Relaxed structures: P2/c InTaO4(110) on I-42d CuGaS2(110)

2 cells of InTaO4(110) on 2 of CuGaS2(110), with [1-10] along [1-10]; the film is strained by +1.6% and −0.7% in the plane and −0.3% along its normal. The learned potential PET-MAD placed the film on the substrate, for up to three pairs of terminations. DFT then relaxed up to 6 Å on each side of the interface, with the rest of the substrate held and the rest of the film rigid, and the same atoms of each slab alone.

The interface (24 Cu, 24 Ga, 20 In, 80 O, 48 S and 20 Ta atoms), relaxed in r2SCAN+rVV10:
216
Lattice="4.3727 6.0972 0 -8.5019 6.0972 0 0 0 56" pbc="T T F"
S -3.189 2.337 7.595
S -5.254 8.434 7.595
S -7.486 5.406 7.92
S -1.048 5.406 7.92
Cu -1.369 3.237 8.449
Ga -5.573 6.471 8.44
Ga 0.864 6.471 8.44
Cu -3.434 9.334 8.449
Cu -6.149 8.968 9.617
Cu 0.289 8.968 9.617
S 0.088 2.283 9.828
S -4.242 5.25 9.795
S 2.195 5.25 9.795
Ga -2.126 6.092 9.792
Ga 4.312 6.092 9.792
S -1.976 8.38 9.828
S -3.174 2.287 11.661
Ga -1.013 3.061 11.671
S -7.455 5.346 11.678
S -1.018 5.346 11.678
Cu -5.294 6.093 11.657
Cu 1.143 6.093 11.657
S -5.239 8.384 11.661
Ga -3.078 9.158 11.671
Cu 0 0 13.547
S 0.029 2.285 13.549
Ga -4.251 3.049 13.547
Ga 2.186 3.049 13.547
S -4.22 5.337 13.546
S 2.218 5.337 13.546
Cu -2.065 6.097 13.547
S -2.035 8.382 13.549
S -3.187 2.288 15.425
Cu -1.032 3.049 15.423
S -1.003 5.334 15.421
Ga -5.283 6.097 15.423
Ga 1.154 6.097 15.423
S -5.252 8.385 15.425
Cu -3.097 9.146 15.423
S -3.067 11.431 15.421
Ga 0 0 17.299
S 0.031 2.288 17.297
Cu -4.251 3.049 17.299
Cu 2.186 3.049 17.299
S -4.221 5.334 17.301
S 2.216 5.334 17.301
Ga -2.065 6.097 17.299
S -2.033 8.385 17.297
Ga -1.032 3.049 19.175
S -7.438 5.337 19.176
S -1.001 5.337 19.176
Cu -5.283 6.097 19.175
Cu 1.154 6.097 19.175
S -5.254 8.382 19.173
S 1.183 8.382 19.173
Ga -3.097 9.146 19.175
S -4.22 5.337 21.049
S 2.218 5.337 21.049
Cu 0 0 21.05
S 0.029 2.285 21.052
Ga -4.251 3.049 21.05
Ga 2.186 3.049 21.05
Cu -2.065 6.097 21.05
S -2.035 8.382 21.052
S -3.187 2.288 22.928
Cu -1.032 3.049 22.926
S -1.003 5.334 22.924
Ga -5.283 6.097 22.926
Ga 1.154 6.097 22.926
S -5.252 8.385 22.928
Cu -3.097 9.146 22.926
S -3.067 11.431 22.924
S 0.001 2.291 24.836
Cu -4.246 3.049 24.807
Cu 2.153 3.055 24.78
S -4.221 5.331 24.814
S 2.207 5.336 24.792
Ga -2.063 6.073 24.805
Ga 4.368 6.098 24.804
S -2.018 8.364 24.77
S -7.389 5.32 26.639
Cu 1.133 6.127 26.644
S -5.31 8.362 26.643
Ga -3.16 9.133 26.585
S -3.223 2.326 26.718
Ga -1.036 3.013 26.749
S -0.997 5.32 26.701
Cu -5.217 6.074 26.738
Cu -2.366 6.161 28.242
Cu -0.023 0.037 28.427
S 2.247 5.416 28.465
S -2.107 8.377 28.483
Ga 0.054 9.15 28.622
Ga -6.184 9.29 28.589
S 0.073 2.263 28.672
S -4.351 5.345 28.733
O -4.873 8.515 29.741
O 1.082 8.262 29.941
O -0.238 5.069 30.035
O -3.116 11.292 30.082
In -1.411 3.417 30.577
In -5.775 6.434 30.568
Ta -3.448 9.556 30.642
Ta 0.872 6.417 30.652
O -1.815 8.981 31.218
O -2.658 4.912 31.307
O 2.506 5.986 31.296
O -6.923 7.985 31.309
O -0.042 6.691 32.278
O -4.338 9.692 32.284
O -0.908 2.545 32.423
O -5.155 5.615 32.419
Ta 1 2.298 33.011
Ta -3.25 5.339 32.985
In 3.209 5.354 33.109
In -1.057 8.406 33.055
O 1.347 4.165 33.191
O -2.901 7.21 33.171
O -3.572 3.272 33.287
O -7.808 6.317 33.287
O -1.678 4.701 34.055
O 2.025 6.852 34.138
O -5.93 7.752 34.063
O -2.227 9.899 34.103
Ta -2.001 2.608 34.288
In 0.199 5.629 34.284
Ta -6.239 5.652 34.292
In -4.04 8.654 34.289
O -0.106 2.405 34.824
O -4.352 5.458 34.826
O -0.72 7.455 34.989
O -4.951 10.485 34.999
O -2.687 2.919 36.015
O -6.938 5.968 36.015
O 0.946 4.944 36.173
O -3.305 7.993 36.173
In 0.668 1.728 36.693
In -3.583 4.777 36.693
Ta 2.854 4.769 36.715
Ta -1.397 7.818 36.715
O -1.707 5.723 36.936
O 3.209 6.62 36.907
O -5.958 8.771 36.936
O -1.042 9.668 36.907
O -0.505 3.192 37.79
O -4.756 6.24 37.79
O 0.157 7.138 37.761
O -4.094 10.186 37.761
In -2.34 1.987 38.003
In -6.591 5.036 38.003
Ta -0.152 5.043 37.982
Ta -4.403 8.091 37.982
O 1.753 4.869 38.524
O -2.498 7.918 38.524
O -3.236 3.845 38.681
O -7.487 6.894 38.681
O -0.833 5.39 39.714
O -5.084 8.439 39.714
O -1.572 1.318 39.871
O -5.823 4.366 39.871
Ta 0.336 1.143 40.413
Ta -3.915 4.191 40.413
In 2.522 4.199 40.391
In -1.729 7.248 40.391
O 0.691 2.994 40.606
O -3.56 6.042 40.606
O 0.148 8.194 40.635
O -4.103 11.242 40.635
O -2.362 3.511 41.46
O 1.349 5.663 41.489
O -6.613 6.56 41.46
O -2.902 8.711 41.489
In -0.485 4.458 41.702
In -4.736 7.507 41.702
Ta 1.702 7.514 41.681
Ta -2.549 10.562 41.681
O -0.765 1.243 42.223
O -5.016 4.291 42.223
O -1.382 6.316 42.38
O -5.633 9.365 42.38
O 1 7.885 43.397
O -3.251 10.933 43.397
O 0.299 3.784 43.559
O -3.952 6.832 43.559
In -0.014 0.58 44.082
In -4.266 3.628 44.082
Ta 2.184 3.589 44.11
Ta -2.067 6.637 44.11
O 2.513 5.443 44.302
O -1.738 8.491 44.302
O -2.384 4.536 44.356
O -6.635 7.585 44.356
O -1.179 2.026 45.146
O -5.43 5.074 45.146
O -0.501 5.959 45.13
O -4.752 9.007 45.13
In 1.337 6.946 45.329
In -2.914 9.995 45.329
Ta -0.798 3.87 45.389
Ta -5.049 6.918 45.389
O 1.107 3.611 45.959
O -3.144 6.66 45.959
O 0.313 8.704 46.062
O -3.938 11.753 46.062
O -1.323 4.194 47.119
O -5.574 7.242 47.119
O 2.055 6.644 47.244
O -2.196 9.693 47.244
In 1.757 2.705 47.749
In -2.494 5.754 47.749
Ta 3.668 5.948 47.673
Ta -0.583 8.997 47.673
O -1.176 7.306 48.34
O -5.427 10.355 48.34
O 0.32 1.274 48.411
O -3.931 4.323 48.411

The strained slab of P2/c InTaO4(110) alone (20 In, 80 O and 20 Ta atoms), relaxed in r2SCAN+rVV10:
120
Lattice="4.3727 6.0972 0 -8.5019 6.0972 0 0 0 32" pbc="T T F"
O -0.159 4.917 6.774
O -4.42 7.963 6.777
O 1.461 8.038 6.853
O -2.815 11.091 6.856
In -1.586 3.482 7.429
In -5.849 6.527 7.43
Ta 0.864 6.344 7.511
Ta -3.401 9.393 7.514
O 2.475 5.647 7.944
O -1.786 8.702 7.943
O -2.758 5.041 8.069
O -7.013 8.091 8.07
O -0.024 6.633 9.124
O -4.282 9.677 9.131
O -0.941 2.576 9.238
O -5.192 5.623 9.236
Ta 0.967 2.321 9.803
Ta -3.284 5.368 9.801
In 3.196 5.344 9.862
In -1.056 8.393 9.857
O 1.347 4.165 10.044
O -2.904 7.213 10.043
O -3.584 3.28 10.061
O -7.834 6.329 10.061
O -1.702 4.707 10.843
O -5.953 7.755 10.844
O 2.027 6.849 10.901
O -2.224 9.898 10.9
Ta -2.018 2.608 11.086
In 0.184 5.618 11.111
Ta -6.269 5.656 11.086
In -4.067 8.665 11.112
O -0.132 2.415 11.634
O -4.382 5.463 11.633
O -0.713 7.46 11.8
O -4.963 10.507 11.801
O -2.702 2.925 12.819
O -6.953 5.974 12.819
O 0.931 4.95 12.976
O -3.319 7.999 12.976
In 0.653 1.734 13.496
In -3.598 4.783 13.496
Ta 2.839 4.775 13.518
Ta -1.412 7.824 13.518
O -1.722 5.729 13.74
O 3.194 6.626 13.71
O -5.973 8.777 13.74
O -1.057 9.675 13.71
O -0.52 3.198 14.593
O -4.771 6.247 14.593
O 0.142 7.144 14.564
O -4.109 10.192 14.564
In -2.355 1.993 14.806
In -6.606 5.042 14.806
Ta -0.167 5.049 14.785
Ta -4.418 8.098 14.785
O 1.738 4.875 15.328
O -2.513 7.924 15.328
O -3.251 3.851 15.484
O -7.502 6.9 15.484
O -0.848 5.396 16.517
O -5.099 8.445 16.517
O -1.587 1.324 16.675
O -5.838 4.372 16.675
Ta 0.321 1.149 17.217
Ta -3.93 4.197 17.217
In 2.507 4.205 17.195
In -1.744 7.254 17.195
O 0.676 3 17.409
O -3.575 6.048 17.409
O 0.133 8.2 17.439
O -4.118 11.248 17.439
O -2.377 3.517 18.263
O 1.334 5.669 18.292
O -6.628 6.566 18.263
O -2.917 8.717 18.292
In -0.5 4.464 18.505
In -4.751 7.513 18.505
Ta 1.687 7.52 18.484
Ta -2.564 10.569 18.484
O -0.78 1.249 19.026
O -5.031 4.297 19.026
O -1.397 6.322 19.183
O -5.648 9.371 19.183
O 0.985 7.891 20.2
O -3.266 10.939 20.2
O 0.284 3.79 20.363
O -3.967 6.838 20.363
In -0.029 0.586 20.886
In -4.28 3.634 20.886
Ta 2.169 3.595 20.913
Ta -2.082 6.643 20.913
O 2.498 5.449 21.105
O -1.753 8.497 21.105
O -2.399 4.542 21.159
O -6.65 7.591 21.159
O -1.194 2.032 21.949
O -5.445 5.08 21.949
O -0.516 5.965 21.933
O -4.767 9.013 21.933
In 1.322 6.952 22.132
In -2.929 10.001 22.132
Ta -0.813 3.876 22.192
Ta -5.064 6.924 22.192
O 1.092 3.617 22.762
O -3.159 6.666 22.762
O 0.298 8.71 22.865
O -3.953 11.759 22.865
O -1.337 4.2 23.923
O -5.588 7.248 23.923
O 2.04 6.65 24.047
O -2.211 9.699 24.047
Ta 3.653 5.954 24.476
Ta -0.598 9.003 24.476
In 1.742 2.711 24.552
In -2.509 5.76 24.552
O -1.191 7.312 25.143
O -5.442 10.361 25.143
O 0.305 1.28 25.214
O -3.946 4.329 25.214
